Relaxed structures from a DFT study of these cases:
- an O vacancy with added 2 H near the interface of amorphous Al2O3 on amorphous In3GaZn2O8
- an O vacancy near the interface of amorphous Al2O3 on amorphous In3GaZn2O8

They can include metastable forms and reference structures, such as a clean host or a free molecule. Learned potentials proposed many of the starting structures, and made any amorphous part.

A periodic cell (Al52Ga10H2In30O157Zn20, charge +2), relaxed in r2SCAN:
271
Lattice="11 0 0 0 11 0 0 0 26.1985" pbc="T T T"
O 0.352 10.123 0.216
In 8.263 3.51 0.345
O 7.536 9.466 0.264
In 2.539 3.769 0.594
O 5.561 7.138 0.59
Zn 6.881 0.218 0.798
Zn 3.568 0.381 0.776
O 9.278 5.173 0.961
Ga 5.734 5.255 1.027
O 5.98 3.205 1.141
In 3.501 7.468 1.093
In 9.406 9.158 1.086
O 1.358 7.781 1.186
O 3.857 5.221 1.413
In 0.114 6.085 1.407
Zn 0.045 2.526 1.575
O 9.188 2.257 1.7
O 3.29 9.701 1.722
O 3.303 2.082 1.915
Zn 1.355 9.753 1.955
O 1.064 4.027 2.285
O 5.828 0.139 2.445
O 9.445 7.521 2.412
O 0.867 0.868 2.516
Zn 8.484 5.74 2.642
O 8.861 10.554 2.581
O 6.559 5.63 2.724
In 5.332 2.16 2.78
O 3.99 7.279 3.162
Ga 10.354 0.186 3.435
Zn 4.09 5.186 3.398
Ga 2.323 1.603 3.453
Zn 8.874 2.793 3.5
In 4.312 9.507 3.536
O 0.573 6.562 3.626
O 0.245 9.514 3.638
O 7.176 2.026 3.904
O 9.457 4.557 3.994
Ga 10.2 7.787 4.111
In 7.282 10.744 4.098
O 4.68 3.534 4.229
Zn 2.325 7.157 4.223
O 6.175 8.964 4.189
O 3.458 0.369 4.269
In 0.652 4.482 4.318
In 6.425 6.917 4.477
O 10.052 1.551 4.587
O 2.657 5.335 4.841
O 1.77 2.609 4.909
O 8.542 7.182 5.021
O 2.951 8.732 5.189
Zn 1.2 9.552 5.363
In 6.318 2.898 5.598
O 6.867 5 5.62
O 8.738 10.238 5.664
O 6.257 0.559 5.851
O 10.843 8.177 5.904
Zn 4.235 0.534 6.005
In 8.953 5.067 6.02
In 3.166 3.89 6.159
O 0.085 4.88 6.321
O 5.29 7.007 6.256
In 9.207 1.131 6.449
Zn 1.234 1.604 6.546
O 4.524 2.372 6.644
O 8.126 2.983 6.774
In 8.865 8.453 6.822
O 1.371 10.674 6.893
Zn 0.383 6.623 7.035
In 3.872 8.211 7.03
Zn 5.907 5.491 7.243
O 4.396 10.26 7.547
O 10.684 1.868 7.605
O 9.347 6.5 7.657
O 2.13 2.895 7.773
In 6.503 10.82 7.768
O 1.786 7.802 7.872
O 4.194 4.747 7.978
O 7.234 8.885 8.102
Ga 0.983 9.527 8.244
O 8.354 0.62 8.353
In 4.009 2.55 8.704
O 10.214 9.262 8.807
In 7.75 2.769 8.869
O 6.81 4.864 8.908
O 5.932 1.596 8.968
In 0.395 3.059 9.109
O 4.425 7.944 9.121
Zn 8.661 5.586 9.207
O 9.445 3.851 9.699
In 4.014 10.096 9.662
Zn 2.208 7.566 9.811
In 4.784 5.325 9.895
In 6.47 8.092 9.851
O 1.907 9.662 9.897
O 3.337 1.016 9.956
In 9.363 0.108 10.075
Ga 10.051 8.108 10.309
O 10.922 1.381 10.448
O 1.82 3.86 10.43
O 8.417 7.195 10.379
O 0.416 6.951 10.565
Zn 1.623 0.575 10.714
O 4.619 3.35 10.669
O 5.822 9.921 10.75
O 7.96 1.642 10.856
Zn 5.935 1.642 10.955
O 3.103 6.351 10.964
O 5.939 6.453 11.29
O 9.797 9.558 11.49
Ga 3.038 3.045 11.632
In 1.251 5.42 11.793
In 9.255 2.876 11.865
Zn 7.919 6.268 12.084
H 6.192 8.078 12.339
H 3.502 9.979 12.348
O 2.186 1.578 12.351
O 10.855 3.96 12.423
O 7.955 4.465 12.589
O 5.279 1.237 12.692
In 4.288 6.491 12.689
O 3.166 4.511 12.847
Zn 5.401 10.312 12.77
O 5.622 8.287 13.087
O 10.055 1.414 13.344
O 8.461 7.741 13.301
Ga 9.852 9.017 13.273
Ga 0.881 1.481 13.624
O 0.554 8.41 13.7
In 2.45 9.423 13.659
O 0.814 5.699 13.934
O 3.186 7.454 14.063
Ga 5.884 2.036 14.204
O 5.649 3.894 14.227
Al 10.931 4.218 14.153
Al 7.524 4.196 14.288
O 7.685 2.392 14.461
Zn 3.758 4.218 14.614
O 6.306 10.422 14.615
O 1.331 10.973 14.562
In 7.081 8.474 14.693
O 0.995 2.944 14.75
O 9.353 9.911 14.829
Al 0.734 7.106 14.911
O 9.4 4.489 14.984
In 9.123 1.06 15.227
O 7.247 5.706 15.343
O 3.008 9.346 15.722
O 10.131 7.246 15.762
O 5.215 1.55 15.919
Al 3.554 7.602 15.928
O 3.997 5.756 15.958
Al 8.946 5.927 15.964
O 5.565 7.652 15.989
Al 6.104 0.028 16.264
O 3.012 3.502 16.328
O 1.824 6.849 16.253
Al 9.733 8.941 16.31
Al 1.79 10.515 16.275
Al 5.731 5.832 16.426
Al 1.18 2.625 16.538
O 10.363 2.069 16.672
O 8.045 8.453 16.66
O 7.778 0.378 16.779
Al 2.306 5.186 16.757
O 2.021 1.131 16.893
O 0.251 9.699 16.937
Al 4.542 2.816 17.014
O 0.621 4.306 17.053
O 5.723 4.146 17.227
O 5.458 9.826 17.386
Al 9.744 3.547 17.458
O 8.86 5.125 17.525
Al 6.495 8.253 17.532
O 8.014 2.849 17.854
O 3.795 7.747 17.881
O 6.595 6.38 17.986
Al 7.244 4.428 18.142
O 2.554 10.238 18.214
Al 7.869 1.186 18.36
Al 4.057 9.4 18.374
O 4.166 1.985 18.483
O 2.515 5.295 18.494
Al 2.487 1.101 18.747
Al 0.797 9.606 18.69
O 1.388 2.569 18.812
Al 2.675 6.958 18.997
O 6.429 0.574 19.192
O 10.158 3.483 19.238
Al 1.085 4.364 19.151
O 1.289 7.989 19.19
O 6.789 8.536 19.268
O 10.12 9.088 19.3
O 9.298 0.864 19.364
O 0.002 5.74 19.494
O 0.767 0.209 19.566
Al 10.849 1.84 19.57
Al 7.183 6.806 19.717
O 7.48 4.726 19.891
Al 5.023 1.511 19.997
Al 9.401 5.041 20.028
Al 10.632 7.435 19.952
O 8.889 6.809 20.066
O 4.499 9.353 20.154
Al 6.345 9.979 20.331
Al 9.442 10.347 20.293
O 3.304 0.85 20.432
O 3.413 6.784 20.577
O 1.821 4.307 20.918
O 5.901 6.384 20.879
O 5.868 2.821 20.96
O 7.938 10.215 21.102
O 0.405 1.909 21.296
Al 6.083 4.629 21.321
Al 4.808 7.76 21.324
O 5.52 0.344 21.421
Al 0.923 0.194 21.487
Al 3.74 10.435 21.529
O 2.017 9.809 21.556
O 9.771 4.669 21.723
Al 2.926 5.495 21.664
O 0.116 7.417 21.665
O 10.377 10.416 21.764
O 6.158 8.774 21.977
Al 1.359 3.087 22.111
O 4.342 4.564 22.207
Al 6.442 1.662 22.285
Al 1.669 8.159 22.416
Al 0.124 5.758 22.587
O 3.611 8.332 22.584
O 8.125 2.187 22.652
Al 7.546 9.539 22.687
O 7.148 4.803 22.816
O 1.904 6.329 22.823
Al 8.709 3.912 22.91
O 2.756 2.393 22.991
O 0.668 4.067 23.336
O 3.933 10.901 23.339
O 0.981 0.424 23.453
Al 4.12 3.386 23.509
O 8.976 8.88 23.505
Al 10.44 10.005 23.465
O 7.018 0.05 23.612
O 5.563 2.362 23.686
Al 2.613 0.871 23.904
O 0.727 8.81 23.888
O 10.039 5.905 23.988
O 5.01 6.457 24.018
Al 8.426 1.373 24.247
Al 6.54 5.747 24.215
Al 4.124 7.909 24.207
Al 5.375 10.786 24.371
O 9.266 3.385 24.548
Al 9.28 7.373 24.482
O 9.792 0.313 24.594
O 7.565 7.082 24.841
O 5.376 9.082 24.82
Al 10.955 4.056 24.929
O 3.994 3.401 25.286
Al 0.472 0.702 25.378
O 2.805 8.058 25.351
O 2.293 0.735 25.588
Al 5.66 2.59 25.591
O 6.561 4.586 25.552
Al 1.015 8.448 25.648
O 7.419 1.766 25.66
O 5.149 0.761 25.843
O 0.376 2.453 25.821
Al 6.546 8.188 25.815
O 10.256 7.819 25.875
O 1.028 5.033 25.974

A periodic cell (Al52Ga10H2In30O157Zn20, charge +3, net moment 1 μB), relaxed in r2SCAN:
271
Lattice="11 0 0 0 11 0 0 0 26.1985" pbc="T T T"
O 0.339 10.127 0.218
O 7.545 9.48 0.269
In 8.279 3.512 0.353
In 2.566 3.836 0.597
O 5.581 7.155 0.584
Zn 6.869 0.231 0.781
Zn 3.543 0.436 0.764
O 9.269 5.189 0.978
Ga 5.765 5.282 1.034
O 5.995 3.235 1.15
In 3.523 7.505 1.097
In 9.415 9.167 1.092
O 1.374 7.793 1.184
O 3.886 5.267 1.419
In 0.121 6.099 1.401
Zn 0.088 2.582 1.551
O 9.237 2.276 1.707
O 3.31 9.746 1.714
O 3.328 2.142 1.897
Zn 1.379 9.758 1.943
O 1.078 4.096 2.284
O 9.496 7.536 2.426
O 5.867 0.174 2.454
O 0.913 0.921 2.492
O 8.908 10.566 2.602
Zn 8.501 5.773 2.663
In 5.355 2.191 2.794
O 6.571 5.682 2.753
O 4.046 7.345 3.157
Ga 10.409 0.238 3.404
Ga 2.357 1.661 3.435
Zn 4.184 5.265 3.399
Zn 8.953 2.85 3.499
In 4.38 9.583 3.506
O 0.297 9.565 3.639
O 0.641 6.626 3.662
O 7.238 2.093 3.87
O 9.519 4.614 4.018
Ga 10.259 7.841 4.122
In 7.346 10.806 4.099
O 3.543 0.469 4.244
O 4.747 3.601 4.233
Zn 2.399 7.23 4.237
O 6.228 9.032 4.206
In 0.726 4.555 4.337
In 6.487 6.997 4.518
O 10.115 1.583 4.584
O 1.842 2.679 4.898
O 2.74 5.411 4.851
O 8.605 7.26 5.042
O 3.055 8.815 5.181
Zn 1.279 9.599 5.349
In 6.432 2.988 5.568
O 6.93 5.083 5.657
O 8.742 10.308 5.743
O 6.316 0.651 5.815
O 10.908 8.261 5.92
Zn 4.304 0.658 5.983
In 9.03 5.152 6.034
In 3.288 3.962 6.135
O 0.167 4.937 6.359
O 5.433 7.154 6.358
In 9.317 1.192 6.463
Zn 1.374 1.629 6.514
O 4.662 2.478 6.654
O 8.25 3.05 6.766
In 8.933 8.523 6.857
O 1.547 10.717 6.864
Zn 0.48 6.707 7.029
In 3.983 8.393 7.04
Zn 5.982 5.569 7.289
O 10.846 1.768 7.649
O 9.432 6.586 7.646
O 4.468 10.463 7.582
O 2.259 2.949 7.733
In 6.604 10.94 7.723
O 1.895 7.902 7.857
O 4.327 4.821 8.06
O 7.338 9.045 8.199
Ga 1.108 9.62 8.246
O 8.441 0.74 8.387
In 4.148 2.689 8.699
In 7.851 2.85 8.867
O 6.98 4.875 8.919
O 10.354 9.403 8.864
O 5.99 1.622 9.018
In 0.51 3.114 9.016
Zn 8.779 5.715 9.231
O 4.459 8.239 9.161
O 9.622 3.962 9.679
Zn 2.527 7.555 9.717
In 4.09 10.34 9.696
In 6.559 8.287 9.926
O 2.013 9.85 9.895
In 5.041 5.37 10.017
In 9.456 0.196 10.103
O 3.325 1.276 10.137
O 1.875 3.765 10.435
O 8.692 7.327 10.371
Ga 10.309 8.215 10.355
O 10.96 1.536 10.555
O 0.713 7.089 10.564
O 4.786 3.411 10.723
Zn 1.586 0.561 10.803
O 3.333 6.232 10.847
O 8.084 1.817 10.871
Zn 6.117 1.866 11.021
O 5.785 10.025 10.961
O 6.238 6.665 11.128
Ga 3.136 2.806 11.464
O 10.015 9.664 11.572
In 1.508 5.441 11.662
In 9.494 3.101 11.759
Zn 8.048 6.382 11.993
H 3.153 7.082 12.184
H 5.727 7.26 12.406
O 2.179 1.548 12.546
O 8.096 4.567 12.541
O 10.976 4.354 12.593
O 5.274 1.421 12.712
Zn 5.584 10.507 12.786
O 3.085 4.145 12.884
O 2.729 7.044 13.094
O 9.931 1.559 13.319
O 8.439 7.822 13.292
Ga 9.844 9.031 13.322
O 5.45 7.412 13.367
In 2.323 9.2 13.447
Ga 0.698 1.266 13.598
In 4.326 5.655 13.652
O 0.429 8.168 13.813
O 5.735 4.162 14.091
Ga 5.826 2.31 14.19
Al 7.624 4.335 14.23
Al 10.964 4.223 14.329
Zn 2.721 3.092 14.376
O 7.615 2.543 14.542
O 1.215 10.76 14.462
In 6.936 8.252 14.636
O 6.181 10.24 14.562
O 0.85 2.731 14.821
O 1.142 5.395 14.847
O 9.382 9.998 14.845
O 9.382 4.572 15.007
In 8.989 1.103 15.207
Al 0.658 7.07 15.171
O 7.243 5.808 15.379
O 3.024 9.219 15.491
O 5.111 1.602 15.799
O 3.949 5.877 15.77
O 10.067 7.243 15.944
Al 8.898 5.933 16.086
O 5.499 7.674 16.114
Al 5.971 0.017 16.16
Al 3.589 7.681 16.226
Al 1.781 10.393 16.168
O 2.917 3.492 16.258
Al 9.658 8.991 16.32
O 1.873 7.077 16.427
Al 2.113 5.204 16.514
Al 5.692 5.852 16.456
O 7.963 8.521 16.611
O 7.619 0.41 16.711
O 10.22 1.992 16.729
Al 1.023 2.502 16.708
O 1.989 1.035 16.771
O 0.244 9.649 16.899
Al 4.449 2.849 16.966
O 0.455 4.214 17.113
O 5.634 4.175 17.195
O 5.367 9.868 17.372
Al 9.634 3.486 17.527
O 8.78 5.068 17.591
Al 6.478 8.313 17.553
O 7.897 2.817 17.904
O 6.568 6.371 18.009
O 3.836 7.755 18.018
O 2.542 10.165 18.118
Al 7.148 4.407 18.184
Al 7.786 1.132 18.341
O 2.438 5.269 18.306
O 4.128 1.957 18.418
Al 4.062 9.426 18.482
Al 0.762 9.556 18.647
Al 2.461 1.016 18.685
O 1.321 2.482 18.677
Al 2.609 6.888 18.966
Al 1.04 4.337 19.055
O 6.379 0.524 19.214
O 1.256 7.96 19.194
O 9.25 0.787 19.313
O 10.101 3.417 19.279
O 6.761 8.552 19.28
O 10.076 9.052 19.253
O 0.764 0.16 19.512
Al 10.794 1.77 19.55
O 10.965 5.704 19.475
Al 7.147 6.806 19.729
O 7.427 4.709 19.919
Al 10.598 7.405 19.939
Al 4.987 1.496 19.973
Al 9.357 5.015 20.026
O 8.856 6.789 20.049
O 4.481 9.338 20.214
Al 9.397 10.29 20.279
O 3.291 0.794 20.359
Al 6.318 9.968 20.393
O 3.378 6.73 20.537
O 1.827 4.241 20.82
O 5.82 2.808 20.94
O 5.868 6.378 20.885
O 7.916 10.204 21.134
O 0.415 1.866 21.239
Al 6.046 4.62 21.33
Al 4.768 7.727 21.343
O 5.478 0.345 21.439
Al 0.908 0.153 21.463
O 2.011 9.786 21.542
Al 2.886 5.449 21.622
Al 3.723 10.43 21.55
O 9.731 4.673 21.722
O 0.073 7.407 21.653
O 10.365 10.377 21.728
O 6.134 8.761 21.992
Al 1.346 3.062 22.061
O 4.309 4.553 22.199
Al 6.412 1.663 22.28
Al 1.643 8.13 22.406
O 8.098 2.18 22.637
Al 0.084 5.745 22.571
O 3.574 8.29 22.586
Al 7.524 9.525 22.722
O 7.117 4.794 22.815
O 1.863 6.289 22.772
Al 8.674 3.902 22.903
O 2.74 2.375 22.961
O 0.647 4.042 23.284
O 3.903 10.884 23.35
O 0.956 0.403 23.419
Al 10.434 10.002 23.448
Al 4.095 3.378 23.506
O 8.973 8.875 23.512
O 6.999 0.05 23.621
O 5.543 2.364 23.682
Al 2.577 0.862 23.892
O 0.714 8.793 23.878
O 10.042 5.891 23.999
O 5.007 6.462 24.007
Al 8.413 1.381 24.242
Al 6.535 5.752 24.216
Al 4.124 7.912 24.21
Al 5.355 10.802 24.379
O 9.249 3.38 24.532
Al 9.288 7.367 24.489
O 9.778 0.312 24.576
O 7.566 7.087 24.832
O 5.378 9.091 24.816
Al 10.951 4.055 24.895
O 3.987 3.417 25.28
Al 0.44 0.706 25.383
O 2.807 8.067 25.351
O 6.564 4.59 25.548
O 2.261 0.738 25.573
Al 5.662 2.622 25.593
Al 1.016 8.449 25.645
O 7.415 1.778 25.663
O 5.139 0.785 25.846
O 0.345 2.457 25.796
Al 6.559 8.204 25.808
O 10.262 7.811 25.883
O 1.022 5.031 25.951

A periodic cell (Al52Ga10H2In30O157Zn20, charge +4), relaxed in r2SCAN:
271
Lattice="11 0 0 0 11 0 0 0 26.1985" pbc="T T T"
O 7.519 9.455 0.245
O 0.305 10.119 0.203
In 8.251 3.458 0.374
In 2.524 3.79 0.584
O 5.562 7.133 0.596
Zn 3.534 0.402 0.747
Zn 6.867 0.196 0.796
O 9.254 5.133 0.948
Ga 5.728 5.249 1.017
In 3.495 7.458 1.044
In 9.377 9.149 1.077
O 5.988 3.188 1.176
O 1.353 7.781 1.175
O 3.855 5.222 1.405
In 0.068 6.107 1.354
Zn 0.037 2.541 1.551
O 9.197 2.212 1.746
O 3.263 9.714 1.666
O 3.305 2.092 1.899
Zn 1.336 9.751 1.916
O 1.072 4.014 2.261
O 9.391 7.499 2.389
O 5.832 0.1 2.457
O 0.862 0.86 2.5
Zn 8.457 5.704 2.622
O 8.804 10.533 2.591
O 6.526 5.627 2.744
In 5.307 2.122 2.796
O 4.021 7.299 3.114
Ga 10.317 0.21 3.366
Ga 2.324 1.588 3.413
Zn 4.158 5.226 3.378
In 4.351 9.553 3.42
Zn 8.878 2.754 3.544
O 0.532 6.549 3.575
O 0.168 9.507 3.562
O 7.16 1.98 3.92
O 9.45 4.536 3.968
Zn 2.293 7.167 4.035
Ga 10.168 7.79 4.076
In 7.289 10.721 4.143
O 3.566 0.447 4.224
O 4.695 3.547 4.256
In 0.668 4.485 4.265
O 6.132 8.983 4.264
In 6.463 6.952 4.476
O 10.03 1.474 4.637
O 2.687 5.39 4.819
O 1.778 2.6 4.864
O 8.558 7.199 5.031
O 2.87 8.792 4.972
Zn 1.133 9.62 5.245
In 6.376 2.903 5.597
O 6.879 5.016 5.596
O 8.703 10.175 5.771
O 6.299 0.525 5.939
O 10.898 8.176 5.859
Zn 4.292 0.504 5.987
In 3.244 3.834 5.998
In 8.982 5.073 5.978
O 0.121 4.825 6.266
O 5.367 7.107 6.342
In 9.208 1.039 6.523
Zn 1.196 1.608 6.482
O 4.619 2.352 6.674
O 8.211 2.982 6.714
In 3.778 8.243 6.733
O 1.407 10.654 6.805
Zn 0.437 6.593 6.858
In 8.943 8.425 6.911
Zn 5.954 5.508 7.201
O 4.307 10.14 7.516
O 10.696 1.85 7.637
O 9.433 6.467 7.58
O 2.183 2.925 7.659
O 1.962 7.658 7.814
In 6.478 10.703 7.825
O 4.339 4.782 8.023
Ga 1.081 9.435 8.134
O 7.286 8.835 8.251
O 8.234 0.723 8.465
In 4.042 2.716 8.64
O 10.373 9.055 8.703
In 8.168 2.912 8.812
O 7.114 4.847 8.798
In 0.524 3.046 9.082
O 5.372 1.023 9.267
Zn 8.918 5.731 9.254
Zn 2.172 6.373 9.362
In 3.758 10.758 9.548
O 9.726 4.027 9.712
O 1.893 9.97 9.704
H 4.352 8.296 9.801
In 5.398 5.297 9.925
O 1.824 4.393 10.149
O 2.723 1.726 10.217
O 3.789 6.576 10.336
In 7.104 8.443 10.275
O 4.814 9.026 10.266
In 9.017 0.22 10.428
Ga 10.465 8.211 10.371
O 10.654 1.549 10.51
O 8.891 7.218 10.515
O 4.798 3.433 10.572
O 0.803 7.003 10.654
Zn 1.12 0.385 10.794
O 7.847 2.09 10.758
Zn 5.971 1.871 11.043
Ga 3.038 3.281 11.228
O 6.357 6.686 11.197
O 7.351 10.252 11.188
O 10.212 9.661 11.53
In 9.309 2.971 11.942
In 1.089 5.41 11.95
In 4.555 7.49 12.012
Zn 8.128 6.332 12.198
O 1.924 0.273 12.511
O 7.921 4.506 12.523
O 10.907 3.928 12.645
O 5.296 1.251 12.707
O 2.902 4.363 12.656
Zn 6.155 10.543 12.745
O 5.595 8.766 13.121
O 9.882 1.25 13.241
O 8.487 7.834 13.329
Ga 9.855 9.096 13.292
O 3.122 7.599 13.52
Ga 0.694 1.171 13.644
H 2.451 6.894 13.559
In 2.169 9.589 13.708
O 0.474 8.322 13.765
O 0.952 5.736 14.045
O 5.628 3.882 14.163
Al 7.506 4.231 14.228
Ga 5.87 2.038 14.262
Zn 3.77 4.293 14.359
O 7.674 2.443 14.493
Al 0.081 4.199 14.475
O 1.037 2.674 14.598
In 7.012 8.518 14.655
O 6.633 10.633 14.696
O 9.362 4.566 14.866
O 9.353 9.895 14.884
O 0.952 10.86 14.877
Al 0.576 7.11 15.053
In 9.005 0.987 15.217
O 7.193 5.741 15.286
O 2.994 9.374 15.638
O 3.945 5.844 15.749
O 10.039 7.221 15.903
O 5.224 1.546 15.971
Al 8.877 5.875 15.956
Al 3.579 7.699 16.037
O 5.504 7.691 15.979
O 3.038 3.515 16.185
O 1.874 6.986 16.197
Al 6.159 0.062 16.338
O 0.677 4.412 16.348
Al 5.677 5.85 16.325
Al 1.168 2.619 16.412
Al 9.656 8.954 16.385
Al 1.729 10.476 16.42
O 10.278 2.146 16.608
Al 2.314 5.209 16.555
O 7.956 8.492 16.653
O 7.817 0.351 16.916
O 1.978 1.147 16.944
Al 4.48 2.831 16.982
O 0.192 9.623 17.061
O 5.61 4.208 17.168
O 5.409 9.836 17.37
Al 9.415 3.363 17.519
O 8.734 5.008 17.473
Al 6.445 8.258 17.537
O 7.748 2.793 17.933
O 3.784 7.776 17.902
O 6.536 6.384 17.957
Al 7.082 4.457 18.15
O 2.507 10.211 18.208
O 2.424 5.306 18.337
Al 4.042 9.438 18.414
Al 7.772 1.141 18.48
O 4.097 2.057 18.501
O 1.28 2.685 18.741
Al 2.417 1.158 18.753
Al 0.752 9.589 18.779
Al 2.642 6.94 18.963
O 6.312 0.523 19.228
O 9.959 3.42 19.215
O 1.249 7.945 19.206
Al 1.213 4.394 19.29
O 6.728 8.528 19.284
O 9.243 0.855 19.42
O 10.1 9.076 19.404
O 0.75 0.266 19.547
O 0 5.65 19.512
Al 10.781 1.865 19.577
Al 7.142 6.793 19.705
O 7.396 4.741 19.889
Al 4.949 1.53 20.015
Al 9.351 4.987 20.009
O 8.872 6.759 19.968
Al 10.6 7.387 19.953
O 4.442 9.357 20.176
Al 9.384 10.34 20.343
O 3.239 0.865 20.43
Al 6.281 9.966 20.377
O 3.393 6.735 20.534
O 1.912 4.28 20.95
O 5.873 6.394 20.894
O 5.824 2.818 20.973
O 7.877 10.215 21.133
O 0.399 1.953 21.276
Al 6.053 4.632 21.333
Al 4.768 7.759 21.305
Al 0.887 0.227 21.505
O 5.444 0.35 21.453
O 1.958 9.812 21.537
Al 3.686 10.445 21.545
O 9.726 4.665 21.716
Al 2.944 5.521 21.721
O 0.054 7.391 21.671
O 10.335 10.463 21.787
O 6.1 8.78 21.99
Al 1.366 3.08 22.144
Al 6.403 1.653 22.294
O 4.345 4.578 22.252
Al 1.613 8.161 22.411
O 8.09 2.174 22.637
Al 0.077 5.749 22.594
O 3.558 8.306 22.558
Al 7.493 9.53 22.717
O 7.118 4.798 22.822
O 1.858 6.334 22.82
Al 8.668 3.896 22.903
O 2.758 2.398 23.012
O 0.637 4.072 23.326
O 0.958 0.46 23.439
O 3.878 10.874 23.363
Al 4.121 3.385 23.537
O 8.939 8.863 23.509
Al 10.386 10.001 23.47
O 6.984 0.049 23.622
O 5.548 2.349 23.708
Al 2.585 0.879 23.922
O 0.686 8.822 23.878
O 10.01 5.874 24.009
O 4.98 6.461 24.045
Al 8.402 1.385 24.244
Al 6.507 5.731 24.224
Al 4.098 7.92 24.185
Al 5.341 10.791 24.376
O 9.221 3.361 24.539
Al 9.252 7.353 24.485
O 9.759 0.311 24.589
O 7.541 7.062 24.839
O 5.354 9.08 24.812
Al 10.903 4.073 24.918
O 3.984 3.396 25.308
O 2.776 8.066 25.325
Al 0.424 0.714 25.368
O 2.238 0.752 25.598
Al 5.65 2.587 25.613
O 6.533 4.559 25.558
Al 0.993 8.452 25.634
O 7.404 1.744 25.678
O 0.319 2.463 25.807
Al 6.524 8.178 25.799
O 5.128 0.759 25.854
O 10.244 7.79 25.876
O 1.002 5.035 25.959
